Relaxed structures from a DFT study of the I2 stacking fault on (0001) in a random wurtzite Ga0.833Al0.167N alloy

They can include metastable forms and reference structures, such as a clean host or a free molecule. Learned potentials proposed many of the starting structures, and made any amorphous part.

The alloy (Al12Ga60N72), relaxed in r2SCAN:
144
Lattice="9.5101 -5.4907 0 0 10.9813 0 -1.585 -0.9151 15.476" pbc="T T T"
Al 4.755 -2.733 0.342
Ga 7.915 -2.745 0.331
Ga 0.005 0.01 0.32
Al 3.176 0.002 0.336
Ga 6.319 -0.012 0.346
Ga 1.588 2.727 0.312
Ga 4.743 2.72 0.326
Ga 7.926 2.744 0.328
Ga 0.001 5.492 0.333
Ga 3.178 5.493 0.331
Ga 6.335 5.497 0.331
Ga 1.601 8.248 0.33
N 4.8 -2.719 2.243
N 3.209 0.032 2.241
N 7.886 -2.719 2.291
N 0.003 0.011 2.269
N 6.298 -0.025 2.309
N 1.58 2.742 2.261
N 4.752 2.689 2.284
N 7.926 2.74 2.278
N -0.005 5.492 2.281
N 3.178 5.486 2.282
N 6.342 5.485 2.28
N 1.596 8.247 2.281
Ga 7.925 -4.566 2.923
Ga 3.195 -1.812 2.9
Al 6.335 -1.824 2.908
Ga 1.599 0.914 2.92
Al 4.755 0.903 2.907
Ga 7.906 0.904 2.919
Ga 3.173 3.647 2.918
Ga 6.329 3.648 2.912
Ga -0.005 3.656 2.919
Ga 1.587 6.409 2.916
Ga 4.761 6.424 2.909
Ga 0 9.158 2.92
N 6.348 -1.834 4.802
N 4.75 0.909 4.799
N 7.962 -4.594 4.875
N 3.177 -1.818 4.851
N 1.551 0.936 4.883
N 7.922 0.913 4.867
N 0.036 3.637 4.873
N 3.129 3.63 4.872
N 6.329 3.653 4.858
N 1.584 6.413 4.86
N 4.756 6.407 4.857
N -0.001 9.202 4.872
Ga 4.767 -2.738 5.495
Ga 7.926 -2.745 5.493
Al 0.007 0.011 5.483
Ga 3.167 0.017 5.495
Ga 6.326 -0.007 5.493
Al 1.579 2.737 5.486
Ga 4.744 2.728 5.494
Ga 7.929 2.752 5.497
Ga 0.002 5.483 5.495
Ga 3.169 5.479 5.492
Ga 6.348 5.487 5.491
Ga 1.585 8.25 5.488
N 4.8 -2.72 7.447
N 7.878 -2.715 7.448
N 0.002 0.007 7.379
N 3.215 0.029 7.449
N 1.58 2.748 7.382
N 4.756 2.687 7.447
N 7.924 2.741 7.444
N -0.006 5.493 7.44
N 3.178 5.484 7.44
N 6.339 5.481 7.436
N 1.597 8.246 7.435
N 6.294 -0.024 7.456
Ga 7.927 -4.57 8.058
Ga 3.187 -1.817 8.068
Al 6.337 -1.816 8.074
Ga 1.588 0.918 8.052
Al 4.764 0.907 8.083
Ga 7.906 0.904 8.075
Ga 3.171 3.642 8.07
Ga 6.329 3.65 8.08
Ga -0.002 3.654 8.064
Ga 1.587 6.408 8.071
Ga 4.762 6.415 8.072
Ga 0.001 9.164 8.067
N 7.923 -4.575 10.005
N 3.171 -1.821 10.013
N 6.34 -1.78 9.977
N 1.585 0.912 9.998
N 4.793 0.935 9.993
N 7.888 0.892 10.028
N 3.208 3.628 10.025
N 6.3 3.641 10.032
N 0.009 3.653 10.013
N 1.586 6.403 10.015
N 4.758 6.414 10.018
N -0.008 9.157 10.015
Ga 4.764 -2.73 10.646
Ga 7.913 -2.736 10.643
Ga 3.183 0.014 10.647
Al 6.329 0.004 10.624
Al 4.76 2.727 10.632
Ga 7.915 2.74 10.648
Ga -0.006 5.489 10.649
Ga 3.176 5.478 10.648
Ga -0.001 0.009 10.666
Ga 1.594 2.737 10.658
Ga 6.339 5.486 10.656
Ga 1.585 8.239 10.652
N 6.337 -0.003 12.525
N 4.761 2.741 12.53
N 7.919 -2.785 12.597
N 4.747 -2.734 12.593
N 3.127 0.021 12.603
N -0.005 0.05 12.623
N 1.587 2.691 12.61
N 7.934 2.753 12.595
N 0.007 5.48 12.596
N 3.175 5.48 12.594
N 6.378 5.518 12.609
N 1.579 8.239 12.595
Al 7.927 -4.571 13.217
Ga 3.16 -1.821 13.245
Ga 6.343 -1.824 13.218
Al 1.576 0.905 13.228
Ga 4.754 0.912 13.206
Ga 7.921 0.911 13.212
Ga 0.001 3.641 13.222
Ga 3.174 3.639 13.216
Ga 6.335 3.666 13.212
Ga 1.592 6.405 13.239
Ga 4.759 6.411 13.234
Ga 0.002 9.174 13.238
N 7.911 -4.569 15.116
N 1.583 0.857 15.131
N 3.125 -1.854 15.207
N 0.041 -1.801 15.193
N 6.332 -1.821 15.169
N 4.758 0.903 15.16
N 7.935 0.92 15.163
N 3.172 3.642 15.168
N 0.005 3.657 15.17
N 6.337 3.663 15.163
N 1.63 6.428 15.195
N 4.709 6.432 15.188

The alloy (Al12Ga60N72), relaxed in r2SCAN:
144
Lattice="9.5101 -5.4907 0 0 10.9813 0 0 1.8302 15.4763" pbc="T T T"
Ga 7.931 -2.739 0.319
Ga 3.19 0.019 0.325
Al 6.343 0.013 0.337
Ga 9.495 0.003 0.343
Ga 1.597 2.739 0.313
Al 4.757 2.735 0.329
Ga 7.9 2.733 0.345
Ga 3.174 5.481 0.329
Ga 6.33 5.474 0.341
Ga 9.509 5.497 0.321
Ga 1.581 8.237 0.33
Ga 4.763 8.244 0.334
N 6.386 0.026 2.239
N 4.791 2.77 2.235
N 7.932 -2.752 2.27
N 3.182 0.012 2.276
N 9.468 0.026 2.3
N 1.591 2.748 2.263
N 7.879 2.719 2.308
N 6.337 5.437 2.295
N 3.165 5.49 2.276
N 1.577 8.236 2.279
N 4.762 8.233 2.284
N -0.001 10.978 2.272
Ga 6.35 -1.813 2.904
Ga 1.585 0.919 2.92
Ga 4.781 0.93 2.9
Al 7.918 0.921 2.91
Al 6.336 3.646 2.906
Ga 0.004 3.667 2.92
Ga 3.184 3.657 2.918
Ga 9.488 3.651 2.915
Ga 1.577 6.403 2.925
Ga 4.758 6.395 2.926
Ga 7.916 6.395 2.913
Ga 3.17 9.155 2.914
N 7.932 0.912 4.803
N 6.333 3.654 4.798
N 6.344 -1.828 4.854
N 4.763 0.926 4.851
N 1.586 0.966 4.871
N 0.039 3.641 4.873
N 3.136 3.681 4.882
N 9.506 3.66 4.865
N 1.62 6.384 4.877
N 4.715 6.378 4.878
N 7.916 6.4 4.859
N 3.169 9.159 4.859
Ga 7.934 -2.748 5.491
Ga 3.17 0.014 5.489
Ga 6.352 0.007 5.496
Ga 7.91 2.739 5.492
Al 1.592 2.756 5.483
Ga 4.752 2.762 5.495
Ga 0.001 5.491 5.492
Al 3.164 5.482 5.486
Ga 6.33 5.474 5.493
Ga 1.586 8.23 5.495
Ga 4.755 8.227 5.492
Ga 0.004 10.989 5.497
N 7.925 -2.755 7.436
N 3.182 0.01 7.436
N 6.385 0.024 7.448
N 9.463 0.029 7.448
N 1.587 2.752 7.379
N 4.8 2.774 7.449
N 6.342 5.432 7.445
N 3.165 5.493 7.382
N 9.509 5.486 7.445
N 1.578 8.239 7.44
N 4.762 8.23 7.44
N 7.878 2.721 7.455
Ga 6.347 -1.822 8.072
Ga 1.586 0.928 8.068
Ga 4.773 0.928 8.068
Al 7.922 0.929 8.074
Ga 9.489 3.648 8.075
Ga 0.003 3.666 8.06
Ga 3.173 3.664 8.051
Al 6.349 3.653 8.082
Ga 1.582 6.399 8.063
Ga 4.757 6.387 8.069
Ga 7.913 6.394 8.079
Ga 3.171 9.154 8.072
N 6.344 -1.826 10.018
N 1.578 0.921 10.017
N 4.758 0.925 10.014
N 7.925 0.966 9.977
N 9.469 3.637 10.028
N 0 3.661 10.006
N 3.171 3.659 9.997
N 6.378 3.681 9.992
N 1.592 6.399 10.011
N 4.794 6.372 10.024
N 7.884 6.385 10.031
N 3.17 9.147 10.017
Ga 6.351 0.013 10.643
Ga 9.496 0.01 10.645
Al 7.91 2.749 10.628
Ga 4.769 2.762 10.645
Al 6.344 5.471 10.635
Ga 9.498 5.483 10.646
Ga 1.574 8.234 10.646
Ga 4.761 8.221 10.649
Ga 7.927 -2.754 10.655
Ga 3.173 0.004 10.652
Ga 1.588 2.755 10.667
Ga 3.178 5.485 10.656
N 7.911 2.743 12.531
N 6.344 5.483 12.536
N 7.972 -2.726 12.607
N 3.173 0.005 12.598
N 6.338 0.002 12.588
N 9.499 -0.04 12.6
N 1.589 2.797 12.627
N 4.71 2.771 12.598
N 3.166 5.445 12.606
N 1.582 8.226 12.592
N 4.76 8.221 12.596
N 0.007 10.985 12.591
Ga 6.351 -1.836 13.225
Ga 1.587 0.935 13.226
Ga 4.759 0.929 13.234
Ga 7.924 0.921 13.225
Al 0.009 3.663 13.216
Al 3.166 3.663 13.229
Ga 6.33 3.658 13.225
Ga 9.497 3.656 13.215
Ga 1.579 6.39 13.223
Ga 4.757 6.382 13.225
Ga 7.921 6.405 13.217
Ga 3.171 9.148 13.226
N 0.004 3.666 15.115
N 3.216 3.687 15.134
N 6.341 -1.843 15.175
N 1.598 0.924 15.174
N 4.803 0.94 15.192
N 7.882 0.946 15.181
N 6.296 3.636 15.192
N 9.495 3.664 15.167
N 1.572 6.412 15.173
N 4.755 6.35 15.181
N 7.92 6.395 15.169
N 3.175 9.151 15.173

The alloy (Al12Ga60N72), relaxed in r2SCAN:
144
Lattice="9.5101 -5.4907 0 0 10.9813 0 1.585 -0.9151 15.4764" pbc="T T T"
Ga 9.502 -5.477 0.319
Ga 4.775 -2.732 0.333
Al 7.933 -2.736 0.329
Ga 3.181 0.009 0.325
Al 6.35 -0.003 0.339
Ga 9.489 -0.013 0.349
Ga 1.569 2.738 0.325
Ga 4.754 2.73 0.316
Ga 7.916 2.728 0.336
Ga 3.171 5.489 0.331
Ga 6.344 5.496 0.333
Ga 1.585 8.235 0.33
N 7.972 -2.721 2.233
N 6.379 0.03 2.243
N 4.767 -2.734 2.283
N 3.174 0.011 2.273
N 9.466 -0.025 2.311
N 4.746 2.743 2.265
N 7.921 2.693 2.292
N 1.541 2.767 2.285
N 3.163 5.491 2.28
N 6.344 5.487 2.282
N 9.51 5.488 2.27
N 1.585 8.231 2.279
Ga 7.93 -4.558 2.906
Ga 3.171 -1.823 2.921
Ga 6.368 -1.814 2.898
Al 9.504 -1.826 2.906
Ga 1.584 0.923 2.921
Ga 4.77 0.914 2.922
Al 7.925 0.904 2.909
Ga 6.34 3.648 2.921
Ga 3.16 3.655 2.919
Ga 9.5 3.652 2.912
Ga 1.565 6.395 2.919
Ga 4.754 6.409 2.918
N 9.518 -1.835 4.799
N 7.921 0.909 4.8
N 7.927 -4.574 4.854
N 3.171 -1.779 4.873
N 6.35 -1.819 4.85
N 1.623 0.896 4.873
N 4.723 0.936 4.885
N 3.206 3.636 4.872
N 6.299 3.631 4.875
N 9.501 3.655 4.858
N 1.583 6.404 4.868
N 4.755 6.413 4.861
Ga 9.518 -5.494 5.491
Ga 4.756 -2.731 5.489
Ga 7.938 -2.739 5.495
Al 3.177 0.011 5.483
Ga 6.338 0.016 5.495
Ga 9.496 -0.008 5.492
Ga 1.586 2.745 5.492
Al 4.749 2.737 5.487
Ga 7.915 2.729 5.493
Ga 3.172 5.483 5.496
Ga 6.339 5.48 5.492
Ga 1.59 8.243 5.497
N 4.767 -2.735 7.436
N 7.97 -2.721 7.447
N 3.172 0.007 7.38
N 6.385 0.029 7.449
N 4.75 2.748 7.383
N 7.926 2.687 7.446
N 1.538 2.775 7.447
N 3.164 5.493 7.441
N 6.348 5.485 7.44
N 9.509 5.481 7.436
N 1.583 8.231 7.444
N 9.464 -0.025 7.455
Ga 7.933 -4.566 8.071
Ga 3.171 -1.817 8.067
Ga 6.358 -1.817 8.068
Al 9.508 -1.817 8.074
Ga 1.587 0.921 8.059
Ga 4.757 0.918 8.051
Al 7.935 0.907 8.082
Ga 6.342 3.642 8.07
Ga 9.498 3.65 8.079
Ga 3.166 3.654 8.064
Ga 1.565 6.393 8.075
Ga 4.757 6.409 8.072
N 7.931 -4.569 10.017
N 3.161 -1.825 10.017
N 6.343 -1.82 10.014
N 9.511 -1.781 9.976
N 1.583 0.917 10.005
N 4.753 0.914 9.998
N 7.964 0.934 9.993
N 6.379 3.629 10.026
N 9.469 3.64 10.031
N 3.176 3.653 10.012
N 1.545 6.381 10.027
N 4.756 6.403 10.017
Ga 7.937 -2.731 10.644
Ga 6.352 0.017 10.644
Al 9.498 0 10.627
Al 7.93 2.726 10.633
Ga 1.571 2.754 10.648
Ga 3.161 5.489 10.647
Ga 6.349 5.48 10.649
Ga 1.572 8.227 10.646
Ga 4.757 -2.74 10.652
Ga 3.167 0.01 10.667
Ga 4.763 2.741 10.656
Ga 9.512 5.483 10.656
N 9.502 -0.012 12.53
N 7.929 2.737 12.533
N 9.554 -5.472 12.608
N 4.755 -2.736 12.598
N 7.922 -2.739 12.588
N 6.292 0.03 12.598
N 3.163 0.052 12.626
N 1.575 2.705 12.604
N 4.753 2.702 12.606
N 3.173 5.48 12.592
N 6.352 5.487 12.597
N 1.59 8.235 12.591
Ga 7.943 -4.572 13.235
Ga 3.167 -1.811 13.226
Ga 6.342 -1.812 13.233
Ga 9.509 -1.83 13.237
Al 1.586 0.919 13.228
Al 4.74 0.917 13.219
Ga 7.921 0.908 13.212
Ga 3.166 3.645 13.226
Ga 6.345 3.644 13.214
Ga 9.506 3.658 13.215
Ga 1.576 6.395 13.215
Ga 4.76 6.406 13.226
N 11.049 -4.549 15.132
N 4.742 0.919 15.118
N 7.973 -4.552 15.193
N 9.467 -1.852 15.201
N 3.172 -1.824 15.173
N 6.386 -1.8 15.19
N 7.927 0.861 15.17
N 9.505 3.645 15.167
N 3.161 3.663 15.176
N 6.348 3.656 15.164
N 1.582 6.392 15.168
N 4.77 6.413 15.174

The alloy (Al12Ga60N72), relaxed in r2SCAN:
144
Lattice="9.5101 -5.4907 0 0 10.9813 0 0 -1.8302 15.4762" pbc="T T T"
Ga 7.928 -4.557 0.324
Ga 3.186 -1.82 0.33
Al 6.34 -1.817 0.334
Ga 9.496 -1.84 0.326
Ga 1.597 0.923 0.309
Al 4.758 0.907 0.317
Ga 7.903 0.905 0.33
Ga 3.177 3.641 0.314
Ga 6.335 3.652 0.326
Ga 9.505 3.66 0.323
Ga 1.578 6.404 0.327
Ga 4.763 6.415 0.323
N 6.386 -1.807 2.245
N 4.796 0.885 2.226
N 7.93 -4.524 2.284
N 9.472 -1.858 2.284
N 3.179 -1.828 2.279
N 1.592 0.917 2.259
N 7.881 0.89 2.284
N 3.169 3.651 2.265
N 6.336 3.661 2.275
N 9.501 3.661 2.271
N 1.571 6.404 2.278
N 4.759 6.411 2.271
Ga 4.782 -2.731 2.902
Al 7.915 -2.733 2.898
Ga 0 0.009 2.911
Ga 3.183 0.009 2.914
Al 6.335 -0.015 2.885
Ga 9.491 -0.011 2.91
Ga 1.577 2.745 2.914
Ga 4.754 2.721 2.907
Ga 7.918 2.731 2.91
Ga 3.17 5.49 2.904
Ga 6.35 5.498 2.908
Ga 1.585 8.243 2.918
N 7.93 -2.745 4.793
N 6.331 -0.006 4.782
N 4.764 -2.734 4.854
N 0.039 -0.019 4.869
N 3.133 0.029 4.881
N 9.508 0 4.862
N 1.621 2.725 4.87
N 4.711 2.71 4.865
N 7.917 2.737 4.857
N 3.17 5.497 4.852
N 6.344 5.486 4.857
N 1.586 8.29 4.872
Ga 6.353 -3.656 5.493
Al 1.593 -0.902 5.488
Ga 4.75 -0.896 5.49
Ga 7.909 -0.92 5.487
Ga 0 1.832 5.488
Al 3.162 1.824 5.492
Ga 6.328 1.811 5.488
Ga 1.587 4.57 5.494
Ga 4.753 4.561 5.489
Ga 7.937 4.57 5.492
Ga 0.006 7.328 5.498
Ga 3.17 7.334 5.488
N 6.386 -3.637 7.445
N 9.463 -3.631 7.444
N 1.588 -0.908 7.382
N 4.8 -0.885 7.445
N 7.878 -0.939 7.45
N 3.165 1.834 7.385
N 6.341 1.771 7.441
N 9.509 1.824 7.445
N 1.578 4.578 7.439
N 4.762 4.568 7.437
N 7.926 4.565 7.436
N 3.181 7.329 7.434
Ga 4.773 -2.732 8.062
Al 7.922 -2.731 8.07
Ga 0.003 0.006 8.059
Ga 3.174 0.003 8.051
Al 6.349 -0.008 8.079
Ga 9.489 -0.013 8.073
Ga 1.581 2.739 8.063
Ga 4.757 2.726 8.07
Ga 7.913 2.733 8.077
Ga 3.171 5.492 8.071
Ga 6.347 5.498 8.067
Ga 1.586 8.248 8.067
N 4.757 -2.735 10.007
N 7.926 -2.694 9.973
N 0 0.001 10.005
N 3.171 -0.002 9.997
N 6.379 0.021 9.99
N 9.469 -0.025 10.026
N 1.593 2.737 10.011
N 4.794 2.714 10.025
N 7.884 2.726 10.029
N 3.17 5.487 10.016
N 6.345 5.497 10.013
N 1.577 8.241 10.017
Ga 9.497 -3.651 10.643
Ga 6.351 -3.645 10.637
Ga 4.769 -0.901 10.642
Al 7.911 -0.913 10.625
Al 6.345 1.812 10.632
Ga 9.497 1.823 10.644
Ga 1.575 4.573 10.645
Ga 4.763 4.565 10.647
Ga 1.587 -0.906 10.666
Ga 3.179 1.823 10.657
Ga 7.926 4.57 10.655
Ga 3.174 7.326 10.65
N 7.913 -0.923 12.529
N 6.345 1.827 12.531
N 6.336 -3.651 12.58
N 9.503 -3.702 12.597
N 1.589 -0.866 12.625
N 4.713 -0.892 12.594
N 3.172 1.78 12.609
N 1.583 4.562 12.591
N 4.763 4.573 12.594
N 7.968 4.602 12.608
N 0.003 7.323 12.59
N 3.172 7.328 12.597
Ga 4.758 -2.732 13.241
Ga 7.926 -2.745 13.224
Al 0.01 0.002 13.218
Al 3.169 -0.006 13.229
Ga 6.333 0 13.213
Ga 9.496 -0.009 13.214
Ga 1.583 2.725 13.225
Ga 4.76 2.732 13.214
Ga 7.92 2.752 13.216
Ga 3.169 5.489 13.227
Ga 6.351 5.501 13.233
Ga 1.584 8.252 13.226
N 0.008 -0.001 15.114
N 3.219 -0.032 15.132
N 6.34 -5.433 15.186
N 7.888 -2.765 15.175
N 4.799 -2.723 15.202
N 6.301 -0.019 15.168
N 9.49 -0.009 15.163
N 1.581 2.736 15.173
N 4.759 2.751 15.161
N 7.915 2.753 15.166
N 3.167 5.495 15.172
N 1.589 8.232 15.171

The alloy (Al12Ga60N72), relaxed in r2SCAN:
144
Lattice="9.5101 -5.4907 0 0 10.9813 0 1.585 0.9151 15.4757" pbc="T T T"
Al 6.332 -1.817 0.316
Ga 9.499 -1.83 0.327
Ga 1.592 0.926 0.308
Al 4.754 0.912 0.308
Ga 7.915 0.909 0.341
Ga 3.18 3.641 0.315
Ga 6.343 3.645 0.338
Ga 9.503 3.655 0.329
Ga 1.58 6.399 0.335
Ga 4.764 6.41 0.326
Ga 7.923 6.419 0.314
Ga 3.181 9.161 0.33
N 6.34 -1.82 2.214
N 4.759 0.92 2.212
N 9.509 -1.78 2.286
N 1.576 0.923 2.26
N 7.97 0.937 2.302
N 6.385 3.626 2.294
N 9.469 3.635 2.283
N 3.177 3.654 2.264
N 1.55 6.38 2.291
N 4.757 6.4 2.274
N 7.922 6.411 2.266
N 3.159 9.153 2.28
Ga 7.922 -2.731 2.897
Ga 3.173 0.015 2.903
Ga 6.35 0.01 2.888
Al 9.507 0.007 2.908
Ga 4.763 2.739 2.917
Al 7.932 2.731 2.909
Ga 1.58 2.755 2.914
Ga 3.166 5.486 2.914
Ga 6.343 5.474 2.917
Ga 9.504 5.481 2.901
Ga 1.57 8.228 2.912
Ga 4.762 8.242 2.899
N 7.922 -2.748 4.849
N 6.34 0.009 4.843
N 9.518 -0.003 4.802
N 7.923 2.739 4.801
N 4.757 8.244 4.848
N 3.172 0.057 4.861
N 1.622 2.726 4.87
N 4.716 2.766 4.883
N 3.208 5.466 4.871
N 6.298 5.458 4.873
N 9.501 5.484 4.851
N 1.585 8.236 4.863
Ga 9.516 -3.664 5.487
Ga 4.751 -0.902 5.485
Ga 7.933 -0.909 5.488
Al 3.174 1.842 5.489
Ga 6.335 1.846 5.49
Ga 9.499 1.824 5.495
Ga 1.587 4.575 5.492
Al 4.748 4.565 5.492
Ga 7.916 4.559 5.493
Ga 3.175 7.314 5.49
Ga 6.337 7.308 5.491
Ga 1.592 10.076 5.492
N 9.509 -3.67 7.433
N 4.765 -0.906 7.432
N 7.969 -0.89 7.442
N 3.172 1.837 7.382
N 6.385 1.859 7.445
N 7.928 4.518 7.445
N 1.539 4.605 7.447
N 4.751 4.578 7.385
N 3.165 7.324 7.437
N 6.347 7.315 7.439
N 1.585 10.062 7.44
N 9.466 1.807 7.455
Ga 7.932 -2.736 8.068
Ga 3.171 0.012 8.067
Ga 6.357 0.013 8.063
Al 9.507 0.014 8.07
Ga 4.759 2.748 8.051
Al 7.935 2.737 8.079
Ga 1.586 2.751 8.059
Ga 3.167 5.485 8.063
Ga 6.343 5.472 8.069
Ga 9.5 5.481 8.077
Ga 1.567 8.225 8.072
Ga 4.757 8.239 8.07
N 7.93 -2.738 10.014
N 3.162 0.005 10.016
N 6.342 0.01 10.008
N 9.511 0.05 9.973
N 1.584 2.746 10.005
N 4.756 2.743 9.997
N 7.964 2.766 9.989
N 3.178 5.483 10.012
N 6.379 5.459 10.025
N 9.47 5.472 10.029
N 1.545 8.212 10.025
N 4.755 8.233 10.015
Ga 7.935 -0.9 10.639
Ga 6.355 1.845 10.642
Al 9.497 1.833 10.624
Ga 1.572 4.585 10.643
Al 7.93 4.557 10.631
Ga 3.161 7.319 10.644
Ga 6.347 7.31 10.647
Ga 1.572 10.058 10.643
Ga 9.511 -3.666 10.655
Ga 4.758 -0.911 10.651
Ga 3.171 1.839 10.666
Ga 4.765 4.569 10.656
N 9.5 1.823 12.528
N 7.931 4.57 12.53
N 9.553 -3.635 12.608
N 4.755 -0.909 12.598
N 7.92 -0.905 12.582
N 3.171 1.879 12.626
N 6.299 1.855 12.595
N 1.577 4.535 12.598
N 4.759 4.526 12.608
N 3.17 7.307 12.589
N 6.347 7.316 12.594
N 1.588 10.068 12.588
Ga 7.935 -2.737 13.23
Ga 3.166 0.016 13.228
Ga 6.339 0.014 13.238
Ga 9.511 0.003 13.226
Al 1.593 2.75 13.22
Al 4.752 2.74 13.227
Ga 7.921 2.744 13.216
Ga 3.17 5.471 13.223
Ga 6.348 5.475 13.218
Ga 9.505 5.494 13.214
Ga 1.574 8.227 13.213
Ga 4.754 8.233 13.23
N 4.799 2.715 15.128
N 1.588 2.751 15.119
N 7.922 -2.691 15.181
N 3.168 -0.002 15.174
N 6.376 0.025 15.198
N 9.471 -0.015 15.18
N 7.892 2.72 15.173
N 3.171 5.481 15.168
N 6.352 5.489 15.166
N 9.5 5.492 15.161
N 1.573 8.226 15.159
N 4.752 8.238 15.176

The alloy (Al12Ga60N72), relaxed in r2SCAN:
144
Lattice="9.5101 -5.4907 0 0 10.9813 0 -1.585 0.9151 15.4762" pbc="T T T"
Ga 7.924 -4.563 0.314
Ga 3.185 -1.819 0.325
Al 6.335 -1.813 0.328
Ga 1.596 0.925 0.311
Al 4.761 0.914 0.321
Ga 7.906 0.903 0.334
Ga 3.182 3.638 0.326
Ga 6.334 3.647 0.332
Ga -0.009 3.652 0.317
Ga 1.583 6.401 0.325
Ga 4.76 6.414 0.325
Ga -0.006 9.149 0.325
N 6.339 -1.777 2.235
N 4.799 0.941 2.236
N 7.917 -4.572 2.264
N 3.172 -1.82 2.272
N 1.591 0.923 2.264
N 7.887 0.89 2.29
N 3.212 3.625 2.285
N 6.299 3.633 2.284
N 0.003 3.657 2.266
N 1.583 6.401 2.273
N 4.751 6.408 2.276
N -0.013 9.151 2.276
Ga 4.767 -2.733 2.901
Ga 7.913 -2.733 2.905
Ga 0 0.01 2.912
Ga 3.194 0.02 2.896
Al 6.328 0.006 2.888
Al 4.76 2.724 2.896
Ga 7.909 2.735 2.914
Ga 1.59 2.751 2.925
Ga -0.008 5.488 2.917
Ga 3.17 5.474 2.916
Ga 6.334 5.477 2.905
Ga 1.586 8.24 2.908
N 3.178 0.013 4.849
N 6.345 -0.004 4.785
N 4.752 2.735 4.789
N 7.96 -2.765 4.863
N 4.761 -2.749 4.851
N 0.002 0.055 4.867
N 7.926 2.743 4.864
N 1.546 2.771 4.89
N 0.037 5.467 4.872
N 3.128 5.457 4.872
N 6.334 5.481 4.854
N 1.586 8.243 4.855
Ga 6.35 -3.667 5.49
Ga 1.585 -0.9 5.487
Ga 4.767 -0.91 5.489
Ga 7.924 -0.915 5.486
Al 0.003 1.843 5.488
Ga 3.166 1.849 5.492
Ga 6.328 1.821 5.489
Al 1.578 4.569 5.495
Ga 4.746 4.556 5.489
Ga 7.932 4.582 5.497
Ga 0.005 7.313 5.495
Ga 3.17 7.308 5.49
N 1.595 -0.905 7.434
N 4.8 -0.89 7.442
N 7.877 -0.885 7.443
N -0.001 1.838 7.382
N 3.214 1.861 7.446
N 4.756 4.517 7.442
N 1.579 4.58 7.388
N 7.924 4.57 7.444
N -0.006 7.324 7.44
N 3.177 7.315 7.438
N 6.34 7.311 7.435
N 6.294 1.805 7.451
Ga 4.762 -2.736 8.068
Ga 7.926 -2.738 8.06
Ga 0 0.013 8.067
Ga 3.187 0.014 8.063
Al 6.337 0.014 8.07
Ga 1.587 2.748 8.051
Al 4.764 2.737 8.079
Ga 7.904 2.733 8.073
Ga -0.005 5.485 8.063
Ga 3.173 5.473 8.069
Ga 6.328 5.48 8.077
Ga 1.587 8.239 8.071
N 4.76 -2.738 10.013
N 7.924 -2.745 10.006
N -0.008 0.005 10.017
N 3.172 0.01 10.008
N 6.341 0.05 9.973
N 1.586 2.743 9.996
N 7.885 2.721 10.026
N 4.795 2.766 9.989
N 0.008 5.482 10.012
N 3.209 5.459 10.024
N 6.299 5.471 10.029
N 1.585 8.233 10.016
Ga 4.765 -0.9 10.638
Ga 7.912 -0.906 10.644
Ga 3.184 1.845 10.641
Al 6.327 1.832 10.625
Al 4.76 4.557 10.631
Ga 7.912 4.567 10.644
Ga -0.01 7.318 10.645
Ga 3.178 7.31 10.646
Ga 1.589 -0.91 10.651
Ga 0.002 1.839 10.666
Ga 1.595 4.568 10.656
Ga 6.34 7.315 10.656
N 6.329 1.822 12.528
N 4.759 4.571 12.53
N 6.381 -3.635 12.609
N 7.919 -0.957 12.599
N 1.586 -0.907 12.597
N 4.75 -0.905 12.582
N 0.003 1.879 12.625
N 3.128 1.855 12.593
N 1.588 4.525 12.607
N 7.928 4.577 12.59
N -0.001 7.307 12.591
N 3.178 7.317 12.593
Ga 4.764 -2.735 13.233
Al 7.935 -2.744 13.218
Ga -0.002 0.016 13.227
Ga 3.172 0.016 13.24
Ga 6.341 0 13.224
Al 1.584 2.739 13.23
Ga 4.749 2.745 13.213
Ga 7.912 2.736 13.215
Ga 0.002 5.469 13.224
Ga 3.175 5.476 13.216
Ga 6.333 5.494 13.215
Ga 1.585 8.235 13.226
N 7.931 -2.748 15.114
N 1.634 2.713 15.133
N 4.752 -2.687 15.187
N 3.211 0.029 15.201
N 6.304 -0.021 15.176
N 4.721 2.723 15.167
N 7.908 2.733 15.165
N 0.005 5.478 15.172
N 3.175 5.495 15.163
N 6.327 5.49 15.164
N 1.584 8.242 15.169
N 0.001 10.979 15.172
